Relaxed structures from a DFT study of the Ir2Si-terminated MnP-type IrSi(101) / 2.4 O atoms per nm² / Ir2Si-terminated MnP-type IrSi(101) junction

They can include metastable forms and reference structures, such as a clean host or a free molecule. Learned potentials proposed many of the starting structures, and made any amorphous part.

One of the parted halves (30 Ir, 2 O and 30 Si atoms), relaxed in r2SCAN with the first 36 atoms held:
62
Lattice="8.978 0 0 -3.537 9.0969 0 0 0 37" pbc="T T F"
Ir 0.856 2.078 6.511
Ir 5.336 2.075 6.5
Ir -0.323 5.111 6.511
Ir 4.157 5.107 6.5
Ir -1.502 8.143 6.511
Ir 2.978 8.139 6.5
Si 7.606 2.957 6.714
Si 6.427 5.989 6.714
Si 5.248 9.022 6.714
Si 3.153 1.226 7.238
Si 1.974 4.258 7.238
Si 0.795 7.29 7.238
Si 5.537 0.408 8.221
Si 4.358 3.44 8.221
Si 3.179 6.472 8.221
Si -0.095 1.709 8.745
Si -1.274 4.741 8.745
Si -2.452 7.773 8.745
Ir 6.655 2.587 8.947
Ir 5.476 5.62 8.947
Ir 4.297 8.652 8.947
Ir 2.175 2.591 8.959
Ir 0.996 5.623 8.959
Ir -0.183 8.656 8.959
Ir 0.958 0.372 10.652
Ir 5.456 0.376 10.664
Ir -0.221 3.405 10.652
Ir 4.277 3.408 10.664
Ir -1.4 6.437 10.652
Ir 3.098 6.441 10.664
Si 3.227 1.255 10.866
Si 2.048 4.287 10.866
Si 0.869 7.319 10.866
Si 6.574 2.556 11.39
Si 5.395 5.588 11.39
Si 4.216 8.62 11.39
Si -0.056 1.729 12.374
Si -1.152 4.753 12.387
Si -2.338 7.846 12.403
Si 3.434 3.08 12.932
Ir 2.206 1.022 13.048
Ir 1.151 3.832 13.039
Si 2.179 6.094 12.991
Ir -0.138 6.863 13.05
Si 0.933 9.076 12.978
Ir 6.792 0.84 13.113
Ir 5.71 3.904 13.124
Ir 4.429 7.089 13.169
Ir 4.461 1.729 14.613
Ir 3.391 4.806 14.574
Ir 1.855 7.711 14.738
Ir -0.158 1.73 14.772
Ir -0.999 4.536 14.817
Si 5.738 5.736 14.848
Ir -2.379 8.08 14.806
Si 6.631 2.55 15.073
Si 4.33 8.706 15.134
Si 1.322 3.939 15.429
Si -0.292 6.863 15.404
Si 2.39 1.001 15.469
O 1.477 2.347 16.128
O 3.202 8.245 16.184

One of the parted halves (41 Ir and 41 Si atoms), relaxed in r2SCAN with the first 36 atoms held:
82
Lattice="8.978 0 0 -3.537 9.0969 0 0 0 37" pbc="T T F"
Si 2.563 2.729 24.843
Si 1.384 5.761 24.843
Si 0.205 8.794 24.843
Si 7.088 0.998 25.368
Si 5.91 4.03 25.368
Si 4.731 7.062 25.368
Ir 0.38 1.88 25.581
Ir 4.86 1.877 25.57
Ir -0.799 4.912 25.581
Ir 3.681 4.909 25.57
Ir -1.978 7.945 25.581
Ir 2.502 7.941 25.57
Ir 2.482 2.697 27.286
Ir 6.962 2.694 27.275
Ir 1.303 5.73 27.286
Ir 5.783 5.726 27.275
Ir 0.124 8.762 27.286
Ir 4.604 8.758 27.275
Si 1.432 0.544 27.488
Si 0.253 3.576 27.488
Si -0.926 6.609 27.488
Si 4.779 1.845 28.013
Si 3.6 4.877 28.013
Si 2.421 7.91 28.013
Si 7.163 1.027 28.995
Si 5.984 4.059 28.995
Si 4.805 7.091 28.995
Si 1.531 2.328 29.52
Si 0.352 5.36 29.52
Si -0.827 8.392 29.52
Ir 0.481 0.174 29.722
Ir 4.98 0.178 29.733
Ir -0.698 3.207 29.722
Ir 3.801 3.21 29.733
Ir -1.877 6.239 29.722
Ir 2.622 6.242 29.733
Si 1.103 8.956 16.645
Si 4.27 3.313 16.749
Si 2.057 6.206 16.75
Si 5.675 7.571 17.051
Si 6.686 4.297 17.309
Ir 3.305 8.175 17.266
Ir 5.923 1.901 17.364
Ir 4.395 5.527 17.352
Ir -1.051 8.246 17.455
Ir -0.028 5.282 17.561
Ir -1.042 2.972 18.935
Ir 3.377 3.023 18.925
Ir 6.567 6.146 19.044
Ir -3.444 9.073 18.951
Si 2.373 0.894 19.068
Si 1.204 3.929 19.085
Ir 2.176 6.231 19.124
Ir 1.159 9.011 19.065
Si -0.126 6.956 19.201
Si 5.753 2.101 19.699
Si 3.387 8.312 19.656
Si 4.444 5.256 19.789
Si 6.977 4.398 20.619
Si 8.124 1.364 20.695
Si 5.694 7.513 20.746
Si 2.518 2.679 21.192
Si 0.122 8.775 21.23
Si 1.228 5.702 21.264
Ir 1.437 0.557 21.414
Ir 0.304 3.487 21.407
Ir 4.797 3.483 21.358
Ir -1.008 6.67 21.437
Ir 5.958 0.5 21.499
Ir 3.516 6.73 21.502
Ir 3.537 1.381 23.129
Ir 2.391 4.374 23.107
Ir 6.867 4.355 23.098
Ir 8.054 1.36 23.154
Ir 1.144 7.423 23.152
Ir 5.665 7.479 23.165
Si 5.817 2.229 23.338
Si 4.651 5.291 23.292
Si 3.431 8.319 23.381
Si 1.368 0.522 23.867
Si 0.184 3.543 23.85
Si -1.024 6.572 23.87

One of the parted halves (30 Ir, 1 O and 30 Si atoms), relaxed in r2SCAN with the first 36 atoms held:
61
Lattice="8.978 0 0 -3.537 9.0969 0 0 0 37" pbc="T T F"
Ir 0.856 2.078 6.511
Ir 5.336 2.075 6.5
Ir -0.323 5.111 6.511
Ir 4.157 5.107 6.5
Ir -1.502 8.143 6.511
Ir 2.978 8.139 6.5
Si 7.606 2.957 6.714
Si 6.427 5.989 6.714
Si 5.248 9.022 6.714
Si 3.153 1.226 7.238
Si 1.974 4.258 7.238
Si 0.795 7.29 7.238
Si 5.537 0.408 8.221
Si 4.358 3.44 8.221
Si 3.179 6.472 8.221
Si -0.095 1.709 8.745
Si -1.274 4.741 8.745
Si -2.452 7.773 8.745
Ir 6.655 2.587 8.947
Ir 5.476 5.62 8.947
Ir 4.297 8.652 8.947
Ir 2.175 2.591 8.959
Ir 0.996 5.623 8.959
Ir -0.183 8.656 8.959
Ir 0.958 0.372 10.652
Ir 5.456 0.376 10.664
Ir -0.221 3.405 10.652
Ir 4.277 3.408 10.664
Ir -1.4 6.437 10.652
Ir 3.098 6.441 10.664
Si 3.227 1.255 10.866
Si 2.048 4.287 10.866
Si 0.869 7.319 10.866
Si 6.574 2.556 11.39
Si 5.395 5.588 11.39
Si 4.216 8.62 11.39
Si -0.042 1.755 12.388
Si -1.219 4.752 12.39
Si -2.288 7.822 12.395
Si 2.273 6.097 12.947
Si 3.33 3.084 12.959
Ir 1.07 4.005 13.025
Ir -0.01 6.791 13.02
Si 0.926 9.081 13.009
Ir 2.152 0.955 13.084
Ir 5.624 3.939 13.109
Ir 4.527 6.976 13.117
Ir 6.791 0.906 13.155
Ir 4.332 1.746 14.651
Ir 3.275 4.788 14.664
Ir 2.069 7.723 14.685
Ir -0.079 2.033 14.797
Ir -1.178 4.762 14.849
Ir -2.189 7.599 14.788
Si 6.554 2.598 15.007
Si 5.482 5.581 15.043
Si 4.715 8.826 14.99
Si 2.103 0.853 15.414
Si 1.141 4.047 15.434
Si 0.041 6.829 15.402
O 3.509 8.326 15.961

One of the parted halves (41 Ir, 1 O and 41 Si atoms), relaxed in r2SCAN with the first 36 atoms held:
83
Lattice="8.978 0 0 -3.537 9.0969 0 0 0 37" pbc="T T F"
Si 2.563 2.729 24.843
Si 1.384 5.761 24.843
Si 0.205 8.794 24.843
Si 7.088 0.998 25.368
Si 5.91 4.03 25.368
Si 4.731 7.062 25.368
Ir 0.38 1.88 25.581
Ir 4.86 1.877 25.57
Ir -0.799 4.912 25.581
Ir 3.681 4.909 25.57
Ir -1.978 7.945 25.581
Ir 2.502 7.941 25.57
Ir 2.482 2.697 27.286
Ir 6.962 2.694 27.275
Ir 1.303 5.73 27.286
Ir 5.783 5.726 27.275
Ir 0.124 8.762 27.286
Ir 4.604 8.758 27.275
Si 1.432 0.544 27.488
Si 0.253 3.576 27.488
Si -0.926 6.609 27.488
Si 4.779 1.845 28.013
Si 3.6 4.877 28.013
Si 2.421 7.91 28.013
Si 7.163 1.027 28.995
Si 5.984 4.059 28.995
Si 4.805 7.091 28.995
Si 1.531 2.328 29.52
Si 0.352 5.36 29.52
Si -0.827 8.392 29.52
Ir 0.481 0.174 29.722
Ir 4.98 0.178 29.733
Ir -0.698 3.207 29.722
Ir 3.801 3.21 29.733
Ir -1.877 6.239 29.722
Ir 2.622 6.242 29.733
O -1.304 4.762 16.083
Si 4.141 3.328 16.712
Si 2.119 6.224 16.716
Si 1.1 8.969 16.694
Si 6.538 4.232 17.132
Si 5.681 7.569 17.14
Ir 4.391 5.549 17.335
Ir 3.318 8.193 17.283
Ir 5.77 1.923 17.405
Ir 0.083 5.335 17.418
Ir -1.051 8.247 17.531
Ir 3.303 3.15 18.907
Ir 0.117 0.046 18.951
Ir -1.172 3.092 18.951
Ir 6.646 5.977 19
Si 2.432 0.937 19.107
Si 1.119 3.978 19.081
Ir 2.19 6.21 19.123
Ir 1.185 8.935 19.097
Si -0.103 6.9 19.204
Si 5.643 2.087 19.72
Si 3.439 8.334 19.662
Si 4.477 5.263 19.775
Si 8.104 1.411 20.673
Si 6.905 4.36 20.705
Si 5.812 7.514 20.679
Si 2.468 2.738 21.186
Si 1.332 5.72 21.275
Si 0.059 8.716 21.251
Ir 1.427 0.649 21.401
Ir 4.747 3.5 21.384
Ir 0.233 3.582 21.412
Ir -0.947 6.469 21.438
Ir 5.954 0.491 21.505
Ir 3.579 6.75 21.461
Ir 3.522 1.377 23.134
Ir 8.056 1.367 23.148
Ir 6.837 4.333 23.136
Ir 2.392 4.393 23.109
Ir 1.157 7.413 23.144
Ir 5.692 7.508 23.134
Si 5.801 2.209 23.339
Si 4.658 5.31 23.307
Si 3.439 8.321 23.371
Si 1.362 0.527 23.856
Si 0.185 3.546 23.861
Si -1.023 6.567 23.868

One of the parted halves (30 Ir and 30 Si atoms), relaxed in r2SCAN with the first 36 atoms held:
60
Lattice="8.978 0 0 -3.537 9.0969 0 0 0 37" pbc="T T F"
Ir 0.856 2.078 6.511
Ir 5.336 2.075 6.5
Ir -0.323 5.111 6.511
Ir 4.157 5.107 6.5
Ir -1.502 8.143 6.511
Ir 2.978 8.139 6.5
Si 7.606 2.957 6.714
Si 6.427 5.989 6.714
Si 5.248 9.022 6.714
Si 3.153 1.226 7.238
Si 1.974 4.258 7.238
Si 0.795 7.29 7.238
Si 5.537 0.408 8.221
Si 4.358 3.44 8.221
Si 3.179 6.472 8.221
Si -0.095 1.709 8.745
Si -1.274 4.741 8.745
Si -2.452 7.773 8.745
Ir 6.655 2.587 8.947
Ir 5.476 5.62 8.947
Ir 4.297 8.652 8.947
Ir 2.175 2.591 8.959
Ir 0.996 5.623 8.959
Ir -0.183 8.656 8.959
Ir 0.958 0.372 10.652
Ir 5.456 0.376 10.664
Ir -0.221 3.405 10.652
Ir 4.277 3.408 10.664
Ir -1.4 6.437 10.652
Ir 3.098 6.441 10.664
Si 3.227 1.255 10.866
Si 2.048 4.287 10.866
Si 0.869 7.319 10.866
Si 6.574 2.556 11.39
Si 5.395 5.588 11.39
Si 4.216 8.62 11.39
Si -0.031 1.722 12.397
Si -1.126 4.786 12.403
Si -2.404 7.818 12.4
Si 4.523 0.048 12.961
Ir 2.246 0.933 13.037
Si 3.433 3.045 12.957
Ir 1.145 3.769 13.038
Si 2.11 6.061 13
Ir 6.813 0.91 13.123
Ir 5.703 3.894 13.116
Ir -0.191 7.02 13.075
Ir 4.413 7.016 13.137
Ir 3.326 4.74 14.616
Ir 4.454 1.729 14.683
Ir 2.006 7.825 14.664
Ir -1.068 4.655 14.804
Ir -2.422 7.976 14.827
Ir 0.016 1.738 14.858
Si 5.597 5.673 14.878
Si 6.671 2.554 15.042
Si 4.229 8.675 15.03
Si 2.313 0.961 15.441
Si 1.21 3.868 15.406
Si -0.132 6.945 15.42

One of the parted halves (41 Ir, 2 O and 41 Si atoms), relaxed in r2SCAN with the first 36 atoms held:
84
Lattice="8.978 0 0 -3.537 9.0969 0 0 0 37" pbc="T T F"
Si 2.563 2.729 24.843
Si 1.384 5.761 24.843
Si 0.205 8.794 24.843
Si 7.088 0.998 25.368
Si 5.91 4.03 25.368
Si 4.731 7.062 25.368
Ir 0.38 1.88 25.581
Ir 4.86 1.877 25.57
Ir -0.799 4.912 25.581
Ir 3.681 4.909 25.57
Ir -1.978 7.945 25.581
Ir 2.502 7.941 25.57
Ir 2.482 2.697 27.286
Ir 6.962 2.694 27.275
Ir 1.303 5.73 27.286
Ir 5.783 5.726 27.275
Ir 0.124 8.762 27.286
Ir 4.604 8.758 27.275
Si 1.432 0.544 27.488
Si 0.253 3.576 27.488
Si -0.926 6.609 27.488
Si 4.779 1.845 28.013
Si 3.6 4.877 28.013
Si 2.421 7.91 28.013
Si 7.163 1.027 28.995
Si 5.984 4.059 28.995
Si 4.805 7.091 28.995
Si 1.531 2.328 29.52
Si 0.352 5.36 29.52
Si -0.827 8.392 29.52
Ir 0.481 0.174 29.722
Ir 4.98 0.178 29.733
Ir -0.698 3.207 29.722
Ir 3.801 3.21 29.733
Ir -1.877 6.239 29.722
Ir 2.622 6.242 29.733
O 3.905 1.652 15.898
Si 4.496 0.2 16.628
Si 2.169 5.912 16.698
Si 4.566 2.879 16.828
Si 5.545 7.419 17.03
Si 6.773 4.235 17.131
Ir 4.461 5.245 17.179
Ir 3.19 8.035 17.241
Ir 6.399 1.656 17.499
Ir 0.03 5.224 17.503
Ir -1.12 8.263 17.477
O 1.725 2.397 18.301
Ir -2.332 6.094 18.893
Ir 4.513 0.205 19.021
Ir 5.413 8.883 18.962
Si 2.148 0.891 19.052
Ir -1.212 3.186 19.1
Ir 3.582 3.166 19.122
Si 1.064 3.805 19.097
Ir 2.26 5.895 19.086
Si 0.046 6.996 19.123
Si 4.56 5.263 19.629
Si 3.191 8.192 19.617
Si 5.689 2.211 19.812
Si 8.072 1.34 20.612
Si 5.712 7.43 20.725
Si 6.949 4.536 20.766
Si 1.211 5.655 21.243
Si 0.098 8.819 21.199
Si 2.565 2.688 21.283
Ir 5.943 0.452 21.427
Ir 1.382 0.574 21.367
Ir 0.318 3.407 21.42
Ir -0.975 6.716 21.373
Ir 4.758 3.726 21.531
Ir 3.569 6.577 21.465
Ir 8.033 1.301 23.129
Ir 3.562 1.352 23.109
Ir 1.153 7.423 23.116
Ir 2.335 4.393 23.158
Ir 6.889 4.484 23.153
Ir 5.681 7.445 23.152
Si 5.846 2.272 23.302
Si 3.43 8.281 23.336
Si 4.609 5.303 23.37
Si 1.359 0.521 23.853
Si 0.158 3.527 23.852
Si -0.991 6.596 23.859

One of the parted halves (30 Ir and 30 Si atoms), relaxed in r2SCAN with the first 36 atoms held:
60
Lattice="8.978 0 0 -3.537 9.0969 0 0 0 37" pbc="T T F"
Ir 0.856 2.078 6.511
Ir 5.336 2.075 6.5
Ir -0.323 5.111 6.511
Ir 4.157 5.107 6.5
Ir -1.502 8.143 6.511
Ir 2.978 8.139 6.5
Si 7.606 2.957 6.714
Si 6.427 5.989 6.714
Si 5.248 9.022 6.714
Si 3.153 1.226 7.238
Si 1.974 4.258 7.238
Si 0.795 7.29 7.238
Si 5.537 0.408 8.221
Si 4.358 3.44 8.221
Si 3.179 6.472 8.221
Si -0.095 1.709 8.745
Si -1.274 4.741 8.745
Si -2.452 7.773 8.745
Ir 6.655 2.587 8.947
Ir 5.476 5.62 8.947
Ir 4.297 8.652 8.947
Ir 2.175 2.591 8.959
Ir 0.996 5.623 8.959
Ir -0.183 8.656 8.959
Ir 0.958 0.372 10.652
Ir 5.456 0.376 10.664
Ir -0.221 3.405 10.652
Ir 4.277 3.408 10.664
Ir -1.4 6.437 10.652
Ir 3.098 6.441 10.664
Si 3.227 1.255 10.866
Si 2.048 4.287 10.866
Si 0.869 7.319 10.866
Si 6.574 2.556 11.39
Si 5.395 5.588 11.39
Si 4.216 8.62 11.39
Si -0.016 1.737 12.396
Si -1.189 4.773 12.395
Si -2.377 7.804 12.396
Si 4.554 0.028 12.888
Si 3.379 3.056 12.888
Si 2.186 6.086 12.886
Ir 2.289 0.889 13.083
Ir 6.792 0.89 13.095
Ir 1.115 3.905 13.086
Ir 5.613 3.926 13.095
Ir -0.076 6.967 13.086
Ir 4.427 6.961 13.095
Ir 4.427 1.718 14.711
Ir 3.244 4.753 14.71
Ir 2.061 7.785 14.715
Ir -0.044 1.718 14.778
Ir -1.225 4.759 14.771
Ir -2.41 7.799 14.777
Si 6.716 2.607 14.943
Si 5.533 5.646 14.941
Si 4.345 8.671 14.955
Si 2.165 2.584 15.121
Si 0.983 5.619 15.115
Si -0.199 8.653 15.122

One of the parted halves (41 Ir, 2 O and 41 Si atoms), relaxed in r2SCAN with the first 36 atoms held:
84
Lattice="8.978 0 0 -3.537 9.0969 0 0 0 37" pbc="T T F"
Si 2.563 2.729 24.843
Si 1.384 5.761 24.843
Si 0.205 8.794 24.843
Si 7.088 0.998 25.368
Si 5.91 4.03 25.368
Si 4.731 7.062 25.368
Ir 0.38 1.88 25.581
Ir 4.86 1.877 25.57
Ir -0.799 4.912 25.581
Ir 3.681 4.909 25.57
Ir -1.978 7.945 25.581
Ir 2.502 7.941 25.57
Ir 2.482 2.697 27.286
Ir 6.962 2.694 27.275
Ir 1.303 5.73 27.286
Ir 5.783 5.726 27.275
Ir 0.124 8.762 27.286
Ir 4.604 8.758 27.275
Si 1.432 0.544 27.488
Si 0.253 3.576 27.488
Si -0.926 6.609 27.488
Si 4.779 1.845 28.013
Si 3.6 4.877 28.013
Si 2.421 7.91 28.013
Si 7.163 1.027 28.995
Si 5.984 4.059 28.995
Si 4.805 7.091 28.995
Si 1.531 2.328 29.52
Si 0.352 5.36 29.52
Si -0.827 8.392 29.52
Ir 0.481 0.174 29.722
Ir 4.98 0.178 29.733
Ir -0.698 3.207 29.722
Ir 3.801 3.21 29.733
Ir -1.877 6.239 29.722
Ir 2.622 6.242 29.733
O 2.018 2.47 15.958
O 3.135 4.881 15.983
Si 1.967 3.981 16.678
Si 3.126 1.582 16.847
Si 1.246 7.318 16.961
Si 5.784 7.467 17.082
Si 6.732 4.306 17.154
Ir 4.602 5.351 17.24
Ir 0.02 5.25 17.37
Ir 3.486 7.951 17.384
Ir -0.972 8.344 17.363
Ir 5.329 2.399 17.521
Ir 3.125 3.252 18.839
Ir 7.732 3.154 19.019
Ir -2.287 6.087 18.995
Ir 1.231 8.921 19.002
Ir -3.32 8.998 19.001
Ir 2.187 6.107 19.058
Si 2.485 0.884 19.18
Si 0.968 3.997 19.181
Si -0.082 6.941 19.218
Si 4.506 5.27 19.63
Si 3.479 8.298 19.661
Si 5.64 2.142 19.786
Si 8.155 1.394 20.598
Si 6.842 4.428 20.733
Si 5.795 7.463 20.739
Si 2.384 2.761 21.155
Si 1.316 5.726 21.248
Si 0.173 8.734 21.216
Ir 6.003 0.428 21.449
Ir 1.532 0.568 21.412
Ir 4.639 3.65 21.379
Ir 3.597 6.636 21.436
Ir 0.142 3.644 21.47
Ir -0.934 6.562 21.455
Ir 8.085 1.314 23.112
Ir 3.562 1.38 23.129
Ir 2.347 4.395 23.126
Ir 6.788 4.42 23.147
Ir 1.182 7.415 23.14
Ir 5.693 7.455 23.152
Si 5.837 2.232 23.287
Si 4.603 5.298 23.346
Si 3.454 8.296 23.358
Si 1.376 0.527 23.857
Si 0.155 3.536 23.876
Si -0.993 6.58 23.886

One of the parted halves (30 Ir, 1 O and 30 Si atoms), relaxed in r2SCAN with the first 36 atoms held:
61
Lattice="8.978 0 0 -3.537 9.0969 0 0 0 37" pbc="T T F"
Ir 0.856 2.078 6.511
Ir 5.336 2.075 6.5
Ir -0.323 5.111 6.511
Ir 4.157 5.107 6.5
Ir -1.502 8.143 6.511
Ir 2.978 8.139 6.5
Si 7.606 2.957 6.714
Si 6.427 5.989 6.714
Si 5.248 9.022 6.714
Si 3.153 1.226 7.238
Si 1.974 4.258 7.238
Si 0.795 7.29 7.238
Si 5.537 0.408 8.221
Si 4.358 3.44 8.221
Si 3.179 6.472 8.221
Si -0.095 1.709 8.745
Si -1.274 4.741 8.745
Si -2.452 7.773 8.745
Ir 6.655 2.587 8.947
Ir 5.476 5.62 8.947
Ir 4.297 8.652 8.947
Ir 2.175 2.591 8.959
Ir 0.996 5.623 8.959
Ir -0.183 8.656 8.959
Ir 0.958 0.372 10.652
Ir 5.456 0.376 10.664
Ir -0.221 3.405 10.652
Ir 4.277 3.408 10.664
Ir -1.4 6.437 10.652
Ir 3.098 6.441 10.664
Si 3.227 1.255 10.866
Si 2.048 4.287 10.866
Si 0.869 7.319 10.866
Si 6.574 2.556 11.39
Si 5.395 5.588 11.39
Si 4.216 8.62 11.39
Si -0.035 1.733 12.394
Si -1.163 4.779 12.382
Si -2.376 7.806 12.384
Si 4.512 0.028 12.872
Si 3.438 3.076 12.904
Si 2.175 6.069 12.896
Ir 6.783 0.893 13.071
Ir 2.272 0.983 13.056
Ir 1.183 3.839 13.063
Ir 5.647 3.931 13.114
Ir -0.116 6.956 13.112
Ir 4.424 6.957 13.121
Ir 4.442 1.694 14.694
Ir -1.117 4.603 14.741
Ir 2.012 7.817 14.692
Ir -2.451 7.995 14.74
Ir -0.05 1.707 14.788
Ir 3.169 4.694 14.807
Si 6.698 2.542 14.986
Si 5.85 5.775 15.014
Si 4.263 8.693 14.982
Si 2.156 2.543 15.124
Si 0.992 5.609 15.104
Si -0.226 8.701 15.145
O 4.663 5.29 16.007

One of the parted halves (41 Ir, 1 O and 41 Si atoms), relaxed in r2SCAN with the first 36 atoms held:
83
Lattice="8.978 0 0 -3.537 9.0969 0 0 0 37" pbc="T T F"
Si 2.563 2.729 24.843
Si 1.384 5.761 24.843
Si 0.205 8.794 24.843
Si 7.088 0.998 25.368
Si 5.91 4.03 25.368
Si 4.731 7.062 25.368
Ir 0.38 1.88 25.581
Ir 4.86 1.877 25.57
Ir -0.799 4.912 25.581
Ir 3.681 4.909 25.57
Ir -1.978 7.945 25.581
Ir 2.502 7.941 25.57
Ir 2.482 2.697 27.286
Ir 6.962 2.694 27.275
Ir 1.303 5.73 27.286
Ir 5.783 5.726 27.275
Ir 0.124 8.762 27.286
Ir 4.604 8.758 27.275
Si 1.432 0.544 27.488
Si 0.253 3.576 27.488
Si -0.926 6.609 27.488
Si 4.779 1.845 28.013
Si 3.6 4.877 28.013
Si 2.421 7.91 28.013
Si 7.163 1.027 28.995
Si 5.984 4.059 28.995
Si 4.805 7.091 28.995
Si 1.531 2.328 29.52
Si 0.352 5.36 29.52
Si -0.827 8.392 29.52
Ir 0.481 0.174 29.722
Ir 4.98 0.178 29.733
Ir -0.698 3.207 29.722
Ir 3.801 3.21 29.733
Ir -1.877 6.239 29.722
Ir 2.622 6.242 29.733
O 2.256 2.786 15.922
Si 3.141 1.684 16.838
Si 2.238 4.224 16.822
Si 1.22 7.376 16.928
Si 5.762 7.464 17.036
Si 6.673 4.333 17.193
Ir 4.439 5.297 17.307
Ir 3.471 7.929 17.348
Ir -0.993 8.421 17.335
Ir 0.069 5.282 17.373
Ir 5.331 2.401 17.555
Ir 3.147 3.242 18.916
Ir 7.74 3.162 19.014
Ir -2.292 6.127 18.951
Ir 1.247 8.912 18.991
Ir -3.318 8.975 18.991
Ir 2.185 6.104 19.071
Si 2.488 0.892 19.181
Si 0.969 3.972 19.174
Si -0.086 6.947 19.189
Si 3.484 8.299 19.639
Si 4.519 5.275 19.666
Si 5.661 2.139 19.814
Si 8.179 1.394 20.592
Si 6.843 4.449 20.72
Si 5.783 7.464 20.744
Si 2.371 2.736 21.191
Si 1.305 5.734 21.247
Si 0.192 8.735 21.201
Ir 6.018 0.418 21.445
Ir 1.539 0.52 21.419
Ir 4.652 3.651 21.398
Ir -0.95 6.581 21.445
Ir 3.592 6.651 21.438
Ir 0.131 3.66 21.474
Ir 8.095 1.307 23.108
Ir 3.567 1.376 23.126
Ir 2.343 4.398 23.127
Ir 6.788 4.436 23.148
Ir 1.181 7.417 23.134
Ir 5.688 7.447 23.159
Si 5.846 2.236 23.282
Si 4.597 5.297 23.349
Si 3.453 8.295 23.364
Si 1.38 0.525 23.859
Si 0.149 3.535 23.875
Si -0.992 6.581 23.883

One of the parted halves (30 Ir, 2 O and 30 Si atoms), relaxed in r2SCAN with the first 36 atoms held:
62
Lattice="8.978 0 0 -3.537 9.0969 0 0 0 37" pbc="T T F"
Ir 0.856 2.078 6.511
Ir 5.336 2.075 6.5
Ir -0.323 5.111 6.511
Ir 4.157 5.107 6.5
Ir -1.502 8.143 6.511
Ir 2.978 8.139 6.5
Si 7.606 2.957 6.714
Si 6.427 5.989 6.714
Si 5.248 9.022 6.714
Si 3.153 1.226 7.238
Si 1.974 4.258 7.238
Si 0.795 7.29 7.238
Si 5.537 0.408 8.221
Si 4.358 3.44 8.221
Si 3.179 6.472 8.221
Si -0.095 1.709 8.745
Si -1.274 4.741 8.745
Si -2.452 7.773 8.745
Ir 6.655 2.587 8.947
Ir 5.476 5.62 8.947
Ir 4.297 8.652 8.947
Ir 2.175 2.591 8.959
Ir 0.996 5.623 8.959
Ir -0.183 8.656 8.959
Ir 0.958 0.372 10.652
Ir 5.456 0.376 10.664
Ir -0.221 3.405 10.652
Ir 4.277 3.408 10.664
Ir -1.4 6.437 10.652
Ir 3.098 6.441 10.664
Si 3.227 1.255 10.866
Si 2.048 4.287 10.866
Si 0.869 7.319 10.866
Si 6.574 2.556 11.39
Si 5.395 5.588 11.39
Si 4.216 8.62 11.39
Si 0.014 1.751 12.374
Si -1.216 4.765 12.384
Si -2.363 7.805 12.379
Si 4.579 0.019 12.908
Si 3.327 3.042 12.883
Si 2.222 6.114 12.887
Ir -0.019 6.944 13.048
Ir 2.316 0.831 13.079
Ir 6.802 0.905 13.133
Ir 5.608 3.887 13.11
Ir 1.063 4.012 13.068
Ir 4.441 6.99 13.102
Ir 0.017 1.806 14.723
Ir 3.228 4.76 14.658
Ir 4.302 1.663 14.8
Ir -1.237 4.846 14.763
Ir -2.332 7.675 14.751
Ir 1.988 7.735 14.788
Si 6.851 2.685 15.031
Si 5.486 5.606 14.963
Si 4.573 8.756 15.016
Si 2.171 2.631 15.136
Si 0.968 5.615 15.133
Si -0.207 8.605 15.128
O 5.731 2.237 16.103
O 3.435 8.295 16.068

One of the parted halves (41 Ir and 41 Si atoms), relaxed in r2SCAN with the first 36 atoms held:
82
Lattice="8.978 0 0 -3.537 9.0969 0 0 0 37" pbc="T T F"
Si 2.563 2.729 24.843
Si 1.384 5.761 24.843
Si 0.205 8.794 24.843
Si 7.088 0.998 25.368
Si 5.91 4.03 25.368
Si 4.731 7.062 25.368
Ir 0.38 1.88 25.581
Ir 4.86 1.877 25.57
Ir -0.799 4.912 25.581
Ir 3.681 4.909 25.57
Ir -1.978 7.945 25.581
Ir 2.502 7.941 25.57
Ir 2.482 2.697 27.286
Ir 6.962 2.694 27.275
Ir 1.303 5.73 27.286
Ir 5.783 5.726 27.275
Ir 0.124 8.762 27.286
Ir 4.604 8.758 27.275
Si 1.432 0.544 27.488
Si 0.253 3.576 27.488
Si -0.926 6.609 27.488
Si 4.779 1.845 28.013
Si 3.6 4.877 28.013
Si 2.421 7.91 28.013
Si 7.163 1.027 28.995
Si 5.984 4.059 28.995
Si 4.805 7.091 28.995
Si 1.531 2.328 29.52
Si 0.352 5.36 29.52
Si -0.827 8.392 29.52
Ir 0.481 0.174 29.722
Ir 4.98 0.178 29.733
Ir -0.698 3.207 29.722
Ir 3.801 3.21 29.733
Ir -1.877 6.239 29.722
Ir 2.622 6.242 29.733
Si 1.253 7.392 16.903
Si 2.297 4.627 17.022
Si 3.611 1.237 17.085
Si 6.811 4.443 17.119
Si 5.75 7.401 17.094
Ir 3.481 7.986 17.336
Ir 4.563 5.302 17.361
Ir 0.052 5.358 17.391
Ir -1 8.235 17.397
Ir 5.546 2.455 17.451
Ir 3.166 3.122 18.799
Ir -1.17 3.178 18.983
Ir -3.349 8.994 18.975
Ir 1.211 8.964 18.97
Ir -2.281 6.073 19.053
Ir 2.204 6.155 19.067
Si 2.391 0.872 19.18
Si 1.041 3.974 19.175
Si -0.07 6.938 19.247
Si 3.454 8.34 19.633
Si 5.743 2.125 19.692
Si 4.517 5.237 19.78
Si 8.168 1.41 20.596
Si 6.894 4.402 20.738
Si 5.77 7.473 20.743
Si 2.439 2.726 21.139
Si 0.144 8.751 21.22
Si 1.316 5.727 21.265
Ir 5.966 0.5 21.437
Ir 1.481 0.569 21.422
Ir 4.735 3.445 21.361
Ir 3.542 6.751 21.444
Ir 0.214 3.603 21.46
Ir -0.929 6.576 21.47
Ir 8.063 1.343 23.12
Ir 3.538 1.376 23.138
Ir 2.392 4.385 23.103
Ir 6.817 4.372 23.139
Ir 1.175 7.429 23.149
Ir 5.676 7.476 23.151
Si 5.822 2.217 23.328
Si 4.63 5.3 23.303
Si 3.442 8.321 23.36
Si 1.371 0.526 23.865
Si 0.178 3.54 23.875
Si -1.005 6.579 23.885
